Relaxed structures from a DFT study of Ge on Ta's site at the stacking fault on (0001) in TaSi2 (P6222)

They can include metastable forms and reference structures, such as a clean host or a free molecule. Learned potentials proposed many of the starting structures, and made any amorphous part.

A guest at one site (GeSi96Ta47), relaxed in r2SCAN:
144
Lattice="9.5525 0 0 -4.7762 8.2727 0 -1.1941 2.0682 26.3505" pbc="T T T"
Si 1.141 0.662 1.04
Si 5.917 0.662 1.039
Ta -1.188 2.075 1.04
Ta 3.588 2.076 1.038
Si 1.26 3.488 1.038
Si 6.036 3.489 1.039
Si -1.248 4.799 1.038
Si 3.528 4.799 1.039
Ta -3.576 6.212 1.039
Ta 1.201 6.212 1.04
Si -1.129 7.625 1.039
Si 3.648 7.624 1.039
Si 0.006 1.316 3.222
Si 4.781 1.316 3.221
Si 2.395 2.832 3.221
Si 7.171 2.833 3.221
Ta 0.005 4.143 3.22
Ta 4.783 4.143 3.221
Si -2.383 5.453 3.221
Si 2.393 5.452 3.222
Si 0.007 6.969 3.221
Si 4.783 6.969 3.222
Ta -2.382 8.278 3.222
Ta 2.395 8.28 3.221
Si 3.647 0.66 5.406
Si 8.424 0.661 5.407
Ta 1.2 2.076 5.402
Ta 5.977 2.074 5.4
Si -1.244 3.486 5.406
Si 3.528 3.488 5.402
Si 1.26 4.794 5.404
Si 6.035 4.799 5.405
Ta -1.188 6.21 5.401
Ta 3.588 6.211 5.401
Si -3.635 7.626 5.407
Si 1.141 7.625 5.404
Si 1.14 0.666 7.592
Si 5.914 0.665 7.587
Ta -1.188 2.071 7.592
Ta 3.589 2.075 7.586
Si 1.264 3.481 7.592
Si 6.042 3.487 7.579
Si -1.248 4.798 7.585
Si 3.528 4.799 7.58
Ta -3.573 6.213 7.59
Ta 1.196 6.211 7.585
Si -1.129 7.619 7.588
Si 3.648 7.621 7.59
Si 2.407 5.436 9.747
Si 0.013 1.295 9.783
Si 4.777 1.302 9.764
Si 2.393 2.848 9.779
Si 7.163 2.844 9.767
Ta 0.005 4.149 9.775
Ta 4.793 4.13 9.757
Si -2.378 5.431 9.77
Si 0.008 6.983 9.767
Si 4.778 6.997 9.772
Ta -2.379 8.273 9.784
Ta 2.389 8.284 9.78
Ta 5.953 2.084 11.923
Si 1.279 4.895 11.93
Ta -1.168 6.186 11.925
Ta 3.608 6.211 11.909
Ta 1.185 2.08 11.959
Si -1.218 3.362 11.952
Si 3.547 3.469 11.97
Si 5.978 4.924 11.959
Si -3.57 7.472 11.977
Si 1.2 7.467 11.981
Si -1.192 9.101 11.974
Si 3.573 9.054 11.98
Si 7.102 1.303 14.221
Si -0.254 2.582 14.223
Si 4.817 2.758 14.228
Ge 1.972 3.663 14.199
Ta 7.14 4.116 14.206
Si -0.065 5.539 14.224
Si 4.756 5.497 14.22
Si -2.415 6.834 14.221
Si 2.434 6.914 14.226
Ta 4.766 8.244 14.204
Ta -0.011 8.255 14.204
Si -2.428 9.388 14.222
Ta 1.193 2.087 16.461
Ta 5.961 2.084 16.503
Si -1.231 3.395 16.48
Si 3.544 3.492 16.457
Si 1.284 4.888 16.492
Si 5.994 4.903 16.473
Ta -1.173 6.198 16.502
Ta 3.598 6.214 16.521
Si -3.586 7.5 16.455
Si 1.177 7.516 16.458
Si 3.588 9.04 16.453
Si -1.174 9.062 16.46
Si 2.459 2.737 18.647
Si -4.829 9.697 18.643
Si 7.228 2.727 18.658
Ta 0.003 4.145 18.659
Ta 4.793 4.143 18.677
Si -2.439 5.557 18.657
Si 2.339 5.558 18.679
Si 0.078 6.865 18.658
Si 4.85 6.868 18.661
Ta -2.377 8.279 18.652
Ta 2.391 8.283 18.655
Si -0.068 9.703 18.659
Si -0.052 2.727 20.836
Si 4.721 2.726 20.844
Ta -2.381 4.144 20.843
Si 0.066 5.561 20.84
Si 4.842 5.561 20.844
Si -2.437 6.866 20.838
Si 2.337 6.868 20.842
Ta -4.769 8.284 20.838
Ta 0.005 8.281 20.839
Si -2.327 9.698 20.834
Si 2.452 9.697 20.84
Ta 2.395 4.143 20.85
Ta 1.2 2.076 23.025
Ta 5.977 2.076 23.028
Si -1.185 3.386 23.022
Si 3.589 3.385 23.026
Si 1.198 4.904 23.025
Si 5.976 4.902 23.023
Ta -1.188 6.213 23.028
Ta 3.588 6.213 23.027
Si -3.575 7.522 23.021
Si 1.2 7.524 23.024
Si -1.19 9.039 23.022
Si 3.587 9.038 23.022
Si 2.453 2.732 25.207
Si 7.231 2.732 25.208
Ta 0.005 4.144 25.208
Ta 4.782 4.144 25.208
Si -2.441 5.556 25.208
Si 2.335 5.557 25.208
Si 0.066 6.868 25.208
Si 4.842 6.868 25.207
Ta -2.382 8.28 25.207
Ta 2.394 8.281 25.207
Si -4.829 9.693 25.207
Si -0.054 9.692 25.207

A guest at one site (GeSi96Ta47), relaxed in r2SCAN:
144
Lattice="9.5525 0 0 -4.7762 8.2727 0 -1.1941 2.0682 26.3505" pbc="T T T"
Si 1.13 0.664 1.034
Si 5.904 0.664 1.034
Ta 3.576 2.076 1.033
Ta 8.352 2.077 1.033
Si 1.247 3.488 1.033
Si 6.023 3.49 1.033
Si -1.26 4.8 1.034
Si 3.516 4.8 1.033
Ta -3.588 6.213 1.033
Ta 1.188 6.213 1.034
Si -1.142 7.626 1.035
Si 3.637 7.624 1.034
Si -0.009 1.319 3.215
Si 4.767 1.321 3.219
Si 2.384 2.839 3.216
Si 7.157 2.84 3.218
Ta -0.007 4.149 3.219
Ta 4.768 4.15 3.217
Si -2.398 5.46 3.22
Si 2.38 5.46 3.221
Si -0.006 6.974 3.22
Si 4.772 6.973 3.221
Ta -2.395 8.285 3.221
Ta 2.381 8.283 3.217
Si 3.628 0.674 5.41
Si 8.41 0.671 5.399
Ta 1.181 2.086 5.387
Ta 5.958 2.087 5.398
Si -1.265 3.501 5.403
Si 3.509 3.498 5.402
Si 1.241 4.807 5.406
Si 6.013 4.812 5.405
Ta -1.207 6.225 5.404
Ta 3.572 6.223 5.406
Si -3.65 7.642 5.41
Si 1.125 7.636 5.403
Si 1.12 0.689 7.597
Si 5.905 0.673 7.582
Ta 3.569 2.094 7.593
Ta 8.333 2.082 7.577
Si 1.237 3.493 7.581
Si 5.999 3.502 7.581
Si -1.278 4.813 7.585
Si 3.5 4.805 7.591
Ta 1.182 6.223 7.592
Ta 5.954 6.229 7.595
Si -1.155 7.639 7.601
Si 3.636 7.646 7.593
Si 4.775 1.303 9.757
Si 0.04 1.448 9.809
Si 2.285 2.774 9.811
Si 7.134 2.871 9.751
Ta 4.74 4.133 9.786
Ta -0.039 4.177 9.75
Si -2.417 5.438 9.773
Si 2.375 5.434 9.77
Si -0.003 7.003 9.777
Si 4.767 7.024 9.781
Ta -2.396 8.294 9.81
Ta 2.394 8.302 9.786
Ta 5.974 2.063 11.926
Si -1.238 3.37 11.935
Ta -1.198 6.2 11.937
Ta 3.58 6.193 11.919
Si 3.606 3.367 11.986
Si 5.985 4.869 11.976
Si 1.192 4.966 11.968
Si -3.596 7.342 11.991
Si 1.192 7.474 11.982
Si -1.058 8.977 11.981
Si 3.53 9.03 12.007
Ge 1.301 1.789 12.22
Si 7.162 1.349 14.242
Si 4.8 2.763 14.242
Ta -2.361 4.121 14.198
Ta 2.414 4.13 14.196
Si 0.013 5.48 14.215
Si 4.795 5.471 14.215
Si -2.373 6.895 14.24
Si 2.392 6.895 14.217
Ta 0.017 8.25 14.234
Ta 4.777 8.247 14.2
Si 2.508 1.31 14.336
Si -0.038 2.784 14.28
Si 3.573 3.368 16.443
Si 1.225 4.88 16.442
Si 6.008 4.885 16.446
Si 3.617 9.019 16.442
Ta 1.207 2.055 16.469
Ta 5.983 2.056 16.513
Si -1.208 3.367 16.456
Ta -1.179 6.19 16.496
Ta 3.597 6.185 16.479
Si -3.59 7.495 16.45
Si 1.189 7.488 16.453
Si -1.131 9.004 16.491
Si 2.462 2.717 18.638
Ta 0.009 4.132 18.642
Ta 4.787 4.127 18.641
Si -2.448 5.54 18.645
Si 2.329 5.539 18.638
Si 0.077 6.852 18.649
Si 4.85 6.853 18.64
Ta -2.383 8.262 18.647
Ta 2.394 8.269 18.642
Si -4.835 9.678 18.637
Si 7.246 2.715 18.656
Si -0.056 9.685 18.662
Si -0.05 2.717 20.827
Si 4.723 2.722 20.832
Ta -2.385 4.132 20.833
Ta 2.393 4.132 20.828
Si 0.06 5.545 20.828
Si 4.836 5.548 20.826
Si -2.442 6.852 20.829
Si 2.336 6.851 20.825
Ta -4.772 8.269 20.828
Ta 0.005 8.268 20.834
Si -2.329 9.685 20.827
Si 2.449 9.681 20.831
Ta 1.197 2.067 23.018
Ta 5.973 2.068 23.018
Si -1.189 3.378 23.014
Si 3.583 3.378 23.016
Si 1.196 4.893 23.014
Si 5.973 4.895 23.015
Ta -1.192 6.205 23.017
Ta 3.585 6.204 23.018
Si -3.58 7.516 23.015
Si 1.198 7.513 23.016
Si -1.193 9.031 23.014
Si 3.587 9.03 23.014
Si 2.445 2.729 25.2
Si 7.223 2.731 25.2
Ta -0.002 4.142 25.2
Ta 4.775 4.142 25.2
Si -2.448 5.555 25.199
Si 2.327 5.555 25.2
Si 0.058 6.865 25.2
Si 4.834 6.867 25.2
Ta -2.389 8.279 25.2
Ta 2.386 8.279 25.199
Si -4.837 9.692 25.2
Si -0.062 9.69 25.2

A guest at one site (GeSi96Ta47), relaxed in r2SCAN:
144
Lattice="9.5525 0 0 -4.7762 8.2727 0 -1.1941 2.0682 26.3505" pbc="T T T"
Si 1.129 0.649 1.032
Si 5.905 0.649 1.031
Ta 3.576 2.063 1.03
Ta 8.354 2.063 1.031
Si 1.247 3.476 1.03
Si 6.026 3.477 1.028
Si -1.261 4.788 1.033
Si 3.515 4.785 1.029
Ta 1.188 6.199 1.03
Ta 5.965 6.199 1.031
Si -1.139 7.612 1.032
Si 3.638 7.61 1.032
Si -0.011 1.299 3.216
Si 4.768 1.3 3.212
Si 2.379 2.815 3.213
Si 7.154 2.822 3.21
Ta -0.01 4.129 3.216
Ta 4.77 4.13 3.205
Si -2.402 5.442 3.22
Si 2.382 5.439 3.212
Si -0.006 6.957 3.215
Si 4.77 6.955 3.217
Ta -2.397 8.264 3.214
Ta 2.381 8.265 3.211
Si 3.628 0.645 5.395
Si 8.403 0.659 5.402
Ta 1.178 2.062 5.395
Ta 5.964 2.057 5.386
Si -1.278 3.474 5.398
Si 3.52 3.457 5.374
Si 1.249 4.786 5.394
Si 6.015 4.784 5.41
Ta -1.2 6.197 5.398
Ta 3.572 6.203 5.393
Si -3.647 7.607 5.407
Si 1.128 7.609 5.397
Si 1.112 0.666 7.598
Si 5.895 0.657 7.582
Ta 3.567 2.049 7.56
Ta 8.326 2.072 7.596
Si 5.909 3.449 7.612
Si 1.232 3.469 7.581
Si -1.269 4.792 7.577
Si 3.534 4.757 7.557
Ta 1.186 6.201 7.576
Ta 5.94 6.203 7.607
Si -1.143 7.608 7.597
Si 3.617 7.618 7.578
Si 2.394 2.839 9.747
Si -2.324 5.467 9.749
Si 4.795 1.302 9.782
Si -0.003 1.368 9.784
Si 7.133 2.835 9.801
Ta -0.006 4.144 9.791
Ge 4.636 4.578 9.831
Si 2.263 5.531 9.802
Si -0.007 7.018 9.782
Si 4.77 7.169 9.797
Ta -2.387 8.286 9.809
Ta 2.388 8.294 9.79
Ta 1.246 2.103 11.934
Ta -1.207 6.174 11.942
Ta 3.589 6.204 11.935
Ta 6.009 2.053 11.986
Si -1.186 3.342 12.012
Si 3.66 3.409 12.032
Si 5.964 4.81 12.045
Si 1.213 4.918 12.015
Si -3.579 7.463 12.002
Si 1.185 7.482 11.988
Si -1.163 9.076 11.988
Si 3.622 9.068 11.993
Si 7.191 1.337 14.23
Si 2.409 1.35 14.228
Si 0.02 2.768 14.233
Ta 2.399 4.129 14.24
Si 0.018 5.491 14.236
Si 4.791 5.478 14.242
Si -2.381 6.91 14.23
Si 2.401 6.916 14.229
Ta -4.756 8.265 14.218
Ta 0.005 8.261 14.22
Si 4.791 2.776 14.255
Ta -2.357 4.13 14.25
Ta 1.211 2.057 16.501
Ta 5.988 2.057 16.503
Si -1.199 3.358 16.454
Si 3.575 3.361 16.46
Si 1.229 4.894 16.454
Si 6.002 4.898 16.458
Ta -1.183 6.203 16.497
Ta 3.593 6.196 16.499
Si -3.594 7.499 16.452
Si 1.184 7.501 16.45
Si -1.159 9.032 16.452
Si 3.623 9.028 16.452
Si 2.467 2.72 18.65
Si 7.244 2.722 18.649
Ta 0.011 4.13 18.645
Ta 4.786 4.13 18.648
Si -2.445 5.54 18.648
Si 2.331 5.539 18.648
Si 0.079 6.857 18.648
Si 4.855 6.857 18.649
Ta -2.378 8.266 18.646
Ta 2.398 8.267 18.643
Si -4.834 9.675 18.649
Si -0.059 9.676 18.649
Si -0.05 2.715 20.829
Si 4.725 2.714 20.829
Ta -2.383 4.131 20.833
Ta 2.393 4.13 20.833
Si 0.062 5.546 20.828
Si 4.838 5.547 20.829
Si -2.44 6.85 20.828
Si 2.337 6.851 20.827
Ta -4.771 8.266 20.833
Ta 0.006 8.266 20.833
Si -2.326 9.682 20.829
Si 2.45 9.682 20.828
Ta 1.197 2.061 23.018
Ta 5.973 2.061 23.017
Si -1.191 3.371 23.015
Si 3.585 3.371 23.015
Si 1.197 4.888 23.015
Si 5.972 4.888 23.015
Ta -1.191 6.198 23.017
Ta 3.585 6.198 23.017
Si -3.579 7.507 23.015
Si 1.197 7.508 23.015
Si -1.192 9.024 23.015
Si 3.585 9.024 23.015
Si 2.448 2.718 25.199
Si 7.222 2.718 25.198
Ta -0.002 4.131 25.198
Ta 4.775 4.131 25.199
Si -2.449 5.544 25.199
Si 2.329 5.543 25.198
Si 0.059 6.854 25.198
Si 4.834 6.855 25.198
Ta -2.389 8.267 25.199
Ta 2.387 8.267 25.198
Si -4.835 9.68 25.199
Si -0.059 9.681 25.198

A guest at one site (GeSi96Ta47), relaxed in r2SCAN:
144
Lattice="9.5525 0 0 -4.7762 8.2727 0 -1.1941 2.0682 26.3505" pbc="T T T"
Si 1.132 0.628 1.041
Ta 8.347 2.037 1.029
Si 5.929 3.382 1.035
Si 1.245 3.484 1.041
Ta 1.185 6.213 1.047
Ta 5.956 6.164 1.039
Si 5.878 0.699 1.089
Ta 3.553 2.065 1.085
Si -1.269 4.779 1.057
Si 3.51 4.78 1.051
Si -1.16 7.605 1.054
Si 3.634 7.585 1.062
Si -0.014 1.304 3.228
Si 2.369 2.822 3.243
Si 7.15 2.819 3.228
Ta -0.014 4.135 3.231
Ta 4.759 4.134 3.249
Si -2.411 5.427 3.238
Si 2.372 5.448 3.235
Si 4.774 6.944 3.235
Si -0.009 6.96 3.237
Ta -2.402 8.26 3.241
Ta 2.378 8.265 3.239
Si 4.75 1.314 3.266
Si 3.624 0.649 5.427
Si 8.405 0.649 5.42
Ta 1.179 2.063 5.419
Ta 5.96 2.063 5.426
Si -1.265 3.473 5.418
Si 3.508 3.479 5.426
Si 1.241 4.788 5.421
Si 6.018 4.782 5.428
Ta -1.209 6.199 5.417
Ta 3.568 6.2 5.421
Si -3.659 7.612 5.423
Si 1.121 7.615 5.425
Si 1.122 0.655 7.606
Si 5.898 0.654 7.608
Ta 3.57 2.064 7.61
Ta 8.347 2.065 7.608
Si 1.242 3.474 7.605
Si 6.02 3.474 7.609
Si -1.264 4.79 7.604
Si 3.51 4.792 7.606
Ta 1.183 6.201 7.61
Ta 5.959 6.201 7.61
Si -1.146 7.608 7.608
Si 3.63 7.611 7.606
Si -0.009 1.286 9.787
Si 4.768 1.287 9.788
Si 7.154 2.849 9.788
Si 2.377 2.85 9.788
Ta -0.009 4.136 9.802
Ta 4.767 4.137 9.801
Si -2.396 5.421 9.787
Si 2.38 5.423 9.787
Si -0.01 6.986 9.789
Si 4.765 6.985 9.788
Ta -2.397 8.273 9.802
Ta 2.379 8.273 9.803
Ta 1.185 2.068 11.937
Ta 5.962 2.068 11.938
Ta -1.203 6.205 11.937
Ta 3.573 6.204 11.937
Si -1.214 3.343 11.989
Si 3.564 3.343 11.989
Si 1.197 4.932 11.989
Si 5.974 4.931 11.988
Si -3.601 7.479 11.989
Si 1.175 7.48 11.99
Si -1.19 9.067 11.989
Si 3.585 9.068 11.99
Si 2.388 1.358 14.22
Si 7.161 1.358 14.22
Si -0.008 2.791 14.22
Si 4.771 2.789 14.22
Ta -2.392 4.143 14.203
Ta 2.384 4.142 14.203
Si -0.002 5.494 14.22
Si 4.775 5.495 14.219
Si -2.395 6.926 14.219
Si 2.38 6.926 14.22
Ta -4.78 8.279 14.203
Ta -0.004 8.278 14.203
Si -1.221 3.381 16.438
Si 3.556 3.38 16.434
Si 1.216 4.916 16.435
Si 5.995 4.917 16.434
Si -3.606 7.52 16.435
Si 1.168 7.518 16.439
Si -1.168 9.05 16.439
Si 3.605 9.051 16.437
Ta 1.192 2.08 16.483
Ta 5.969 2.081 16.484
Ta -1.194 6.217 16.483
Ta 3.582 6.217 16.482
Si 2.46 2.74 18.627
Si 7.232 2.739 18.634
Ta 4.775 4.148 18.621
Ta -0.003 4.151 18.626
Si -2.46 5.561 18.63
Si 2.315 5.563 18.629
Si 0.066 6.876 18.634
Si 4.842 6.881 18.627
Ta -2.39 8.289 18.63
Ta 2.385 8.289 18.628
Si -4.848 9.701 18.632
Si -0.065 9.698 18.637
Si -0.042 2.733 20.816
Si 4.72 2.737 20.822
Ta -2.385 4.15 20.815
Ta 2.382 4.153 20.806
Si 0.048 5.566 20.816
Si 4.817 5.574 20.784
Si -2.446 6.869 20.814
Si 2.327 6.877 20.807
Ta -4.771 8.292 20.814
Ta -0.004 8.287 20.823
Si -2.324 9.717 20.813
Si 2.443 9.705 20.823
Ta 1.223 2.102 23.017
Ta 5.993 2.094 23.027
Si -1.168 3.403 22.992
Si 3.618 3.514 23.019
Si 1.197 4.912 23.002
Si 5.917 4.904 22.963
Ta -1.205 6.209 23.01
Ta 3.57 6.233 22.97
Si -3.582 7.544 23
Si 1.189 7.522 23.013
Si 3.604 9.047 23.012
Si -1.191 9.051 22.997
Si 7.426 2.609 25.203
Si 2.46 2.765 25.226
Ge 5.26 3.861 25.201
Ta 0.021 4.129 25.201
Si 2.355 5.535 25.202
Si -2.328 5.595 25.239
Si 0.099 6.839 25.202
Si 4.806 6.83 25.178
Ta -2.385 8.272 25.203
Ta 2.406 8.26 25.204
Si -4.755 9.64 25.203
Si -0.04 9.563 25.168

A guest at one site (GeSi96Ta47), relaxed in r2SCAN:
144
Lattice="9.5525 0 0 -4.7762 8.2727 0 -1.1941 2.0682 26.3505" pbc="T T T"
Si 1.132 0.653 1.039
Si 5.907 0.653 1.039
Ta 3.579 2.066 1.038
Ta 8.355 2.066 1.039
Si 1.251 3.479 1.038
Si 6.026 3.48 1.038
Si -1.258 4.789 1.038
Si 3.519 4.789 1.038
Ta 1.191 6.202 1.039
Ta 5.967 6.203 1.039
Si -1.138 7.616 1.039
Si 3.639 7.614 1.039
Si -0.003 1.307 3.221
Si 4.772 1.308 3.221
Si 2.387 2.824 3.221
Si 7.161 2.824 3.221
Ta -0.004 4.133 3.22
Ta 4.773 4.134 3.22
Si -2.392 5.444 3.221
Si 2.385 5.443 3.221
Si -0.002 6.961 3.221
Si 4.774 6.959 3.222
Ta -2.391 8.269 3.221
Ta 2.385 8.271 3.221
Si 3.638 0.651 5.404
Si 8.414 0.651 5.407
Ta 1.19 2.066 5.4
Ta 5.967 2.066 5.401
Si -1.256 3.478 5.405
Si 3.519 3.482 5.404
Si 1.251 4.789 5.402
Si 6.023 4.791 5.406
Ta -1.197 6.203 5.399
Ta 3.578 6.201 5.402
Si -3.645 7.616 5.407
Si 1.132 7.616 5.406
Si 1.131 0.655 7.589
Si 5.906 0.656 7.588
Ta 3.583 2.065 7.584
Ta 8.352 2.063 7.59
Si 1.251 3.477 7.58
Si 6.026 3.479 7.584
Si -1.263 4.79 7.58
Si 3.515 4.794 7.591
Ta 1.19 6.201 7.587
Ta 5.966 6.205 7.591
Si -1.136 7.61 7.588
Si 3.639 7.61 7.591
Si 2.372 2.839 9.748
Si 0.002 1.279 9.77
Si 4.77 1.293 9.766
Si 7.156 2.845 9.77
Ta -0.013 4.146 9.757
Ta 4.775 4.127 9.774
Si -2.384 5.431 9.765
Si 2.386 5.428 9.779
Si 0.001 6.973 9.766
Si 4.767 6.981 9.784
Ta -2.386 8.264 9.781
Ta 2.381 8.275 9.782
Ta 1.171 2.062 11.908
Ta 5.946 2.087 11.924
Si 3.501 3.379 11.93
Ta -1.175 6.187 11.923
Si -1.198 3.35 11.959
Si 1.234 4.804 11.97
Si 5.998 4.912 11.951
Ta 3.594 6.193 11.96
Si 1.196 7.446 11.974
Si -3.57 7.491 11.98
Si -1.196 9.081 11.981
Si 3.573 9.074 11.976
Si 2.346 1.365 14.226
Si 7.196 1.442 14.221
Si 4.844 2.735 14.224
Si 0.025 2.779 14.219
Ta -2.358 4.159 14.206
Ge 2.808 4.613 14.2
Si -0.036 5.516 14.227
Si 5.034 5.694 14.221
Si -2.321 6.973 14.221
Si 2.432 7.161 14.222
Ta -4.761 8.304 14.204
Ta 0.017 8.293 14.203
Ta 1.183 2.064 16.52
Ta 5.955 2.081 16.502
Si -1.212 3.376 16.473
Si 3.496 3.389 16.492
Si 1.236 4.787 16.459
Si 6.012 4.885 16.479
Ta -1.179 6.195 16.502
Ta 3.588 6.193 16.462
Si -3.583 7.514 16.453
Si 1.179 7.49 16.46
Si -1.173 9.035 16.457
Si 3.591 9.053 16.453
Si 2.321 5.541 18.647
Si 4.833 6.856 18.643
Si 2.441 2.72 18.679
Si 7.22 2.723 18.656
Ta -0.014 4.136 18.677
Ta 4.776 4.135 18.658
Si -2.447 5.553 18.658
Si 0.072 6.85 18.658
Ta -2.387 8.269 18.655
Ta 2.38 8.273 18.652
Si -4.846 9.685 18.661
Si -0.073 9.687 18.658
Si -0.063 2.717 20.844
Si 4.714 2.719 20.839
Ta 2.386 4.137 20.85
Ta 7.16 4.135 20.843
Si 0.059 5.554 20.844
Si 4.832 5.551 20.836
Si -2.448 6.855 20.839
Si 2.331 6.853 20.834
Ta -0.001 8.271 20.839
Ta 4.773 8.269 20.838
Si -2.332 9.684 20.842
Si 2.441 9.685 20.838
Ta 1.191 2.065 23.026
Ta 5.967 2.066 23.027
Si -1.196 3.377 23.023
Si 3.581 3.375 23.024
Si 1.19 4.894 23.026
Si 5.965 4.893 23.022
Ta -1.197 6.203 23.028
Ta 3.579 6.203 23.025
Si -3.584 7.513 23.022
Si 1.194 7.513 23.021
Si -1.196 9.028 23.024
Si 3.578 9.029 23.021
Si 2.444 2.722 25.207
Si 7.22 2.722 25.208
Ta -0.004 4.135 25.208
Ta 4.773 4.135 25.208
Si -2.451 5.546 25.207
Si 2.326 5.548 25.207
Si 0.057 6.859 25.207
Si 4.832 6.858 25.206
Ta -2.392 8.271 25.207
Ta 2.385 8.271 25.206
Si -4.839 9.683 25.207
Si -0.062 9.683 25.208

A guest at one site (GeSi96Ta47), relaxed in r2SCAN:
144
Lattice="9.5525 0 0 -4.7762 8.2727 0 -1.1941 2.0682 26.3505" pbc="T T T"
Si 1.144 0.653 1.036
Si 5.919 0.654 1.036
Ta -1.187 2.067 1.036
Ta 3.591 2.066 1.036
Si 1.26 3.478 1.036
Si 6.037 3.48 1.036
Si -1.246 4.79 1.037
Si 3.53 4.791 1.036
Ta -3.574 6.203 1.036
Ta 1.201 6.202 1.036
Si -1.128 7.616 1.037
Si 3.65 7.615 1.036
Si 0.007 1.301 3.219
Si 4.784 1.303 3.221
Si 2.399 2.822 3.218
Si 7.175 2.822 3.222
Ta 0.008 4.13 3.223
Ta 4.785 4.131 3.22
Si -2.382 5.442 3.222
Si 2.394 5.441 3.224
Si 0.01 6.956 3.223
Si 4.786 6.955 3.223
Ta -2.38 8.267 3.222
Ta 2.397 8.265 3.22
Si 3.653 0.642 5.406
Si 8.431 0.644 5.405
Ta 1.206 2.057 5.39
Ta 5.983 2.056 5.401
Si -1.239 3.469 5.413
Si 3.531 3.471 5.402
Si 1.263 4.773 5.413
Si 6.04 4.78 5.407
Ta -1.181 6.189 5.407
Ta 3.593 6.193 5.409
Si -3.628 7.609 5.409
Si 1.152 7.604 5.407
Si 1.153 0.649 7.583
Si 5.939 0.64 7.584
Ta -1.181 2.048 7.596
Ta 3.608 2.06 7.58
Si 1.271 3.452 7.599
Si 6.034 3.47 7.585
Si -1.234 4.776 7.603
Si 3.529 4.769 7.596
Ta -3.57 6.193 7.595
Ta 1.212 6.186 7.598
Si -1.11 7.602 7.588
Si 3.665 7.609 7.595
Si 4.805 1.27 9.753
Si 0.105 1.363 9.809
Si 2.347 2.693 9.815
Si 7.163 2.839 9.761
Ta 0.005 4.123 9.809
Ta 4.771 4.11 9.791
Si -2.388 5.409 9.779
Si 2.398 5.39 9.783
Si 0.027 6.974 9.777
Si 4.79 6.98 9.776
Ta -2.349 8.238 9.755
Ta 2.425 8.279 9.789
Ta 5.965 2.074 11.929
Ta -1.191 6.209 11.939
Ta 3.583 6.219 11.922
Si -1.149 9.044 11.941
Si -1.332 3.437 11.983
Si 3.626 3.37 12.007
Si 5.971 4.936 11.986
Si 1.209 5.063 11.991
Si -3.577 7.442 11.973
Si 1.179 7.539 11.979
Si 3.55 9.041 11.992
Ge 1.048 2.327 12.218
Si 7.143 1.377 14.245
Si 4.782 2.788 14.245
Ta -2.403 4.162 14.237
Ta 2.39 4.164 14.202
Si -0.012 5.516 14.241
Si 4.773 5.515 14.218
Si -2.396 6.933 14.219
Si 2.371 6.939 14.22
Ta -0.021 8.289 14.203
Ta 4.753 8.283 14.197
Si 2.431 1.357 14.276
Si -0.117 2.833 14.345
Si 3.551 3.396 16.444
Si -3.609 7.534 16.444
Si 1.161 7.529 16.45
Si 3.596 9.047 16.445
Ta 1.186 2.085 16.471
Ta 5.963 2.087 16.517
Si -1.253 3.412 16.495
Si 1.207 4.918 16.452
Si 5.979 4.927 16.456
Ta -1.205 6.225 16.499
Ta 3.572 6.228 16.482
Si -1.176 9.049 16.456
Si 2.45 2.738 18.64
Ta 4.772 4.147 18.645
Ta -0.003 4.154 18.649
Si 2.317 5.562 18.643
Si 0.063 6.875 18.648
Si 4.839 6.876 18.641
Ta -2.394 8.283 18.644
Ta 2.379 8.289 18.644
Si -4.848 9.699 18.641
Si 7.225 2.731 18.666
Si -2.462 5.563 18.651
Si -0.077 9.701 18.658
Si -0.056 2.732 20.83
Si 4.718 2.735 20.833
Ta -2.391 4.148 20.837
Ta 2.388 4.147 20.831
Si 0.056 5.563 20.832
Si 4.832 5.565 20.828
Si -2.446 6.87 20.831
Si 2.331 6.867 20.829
Ta -4.778 8.284 20.832
Ta 0 8.284 20.836
Si -2.335 9.7 20.829
Si 2.445 9.693 20.836
Ta 1.194 2.075 23.021
Ta 5.97 2.076 23.021
Si -1.192 3.386 23.017
Si 3.58 3.385 23.017
Si 1.193 4.9 23.018
Si 5.969 4.903 23.019
Ta -1.195 6.212 23.02
Ta 3.582 6.211 23.02
Si -3.583 7.523 23.017
Si 1.194 7.52 23.018
Si -1.197 9.039 23.017
Si 3.584 9.037 23.019
Si 2.45 2.724 25.203
Si 7.229 2.726 25.202
Ta 0.003 4.137 25.202
Ta 4.779 4.137 25.203
Si -2.443 5.55 25.203
Si 2.332 5.55 25.203
Si 0.062 6.86 25.202
Si 4.839 6.862 25.202
Ta -2.385 8.274 25.203
Ta 2.391 8.274 25.202
Si -4.832 9.687 25.204
Si -0.057 9.685 25.203
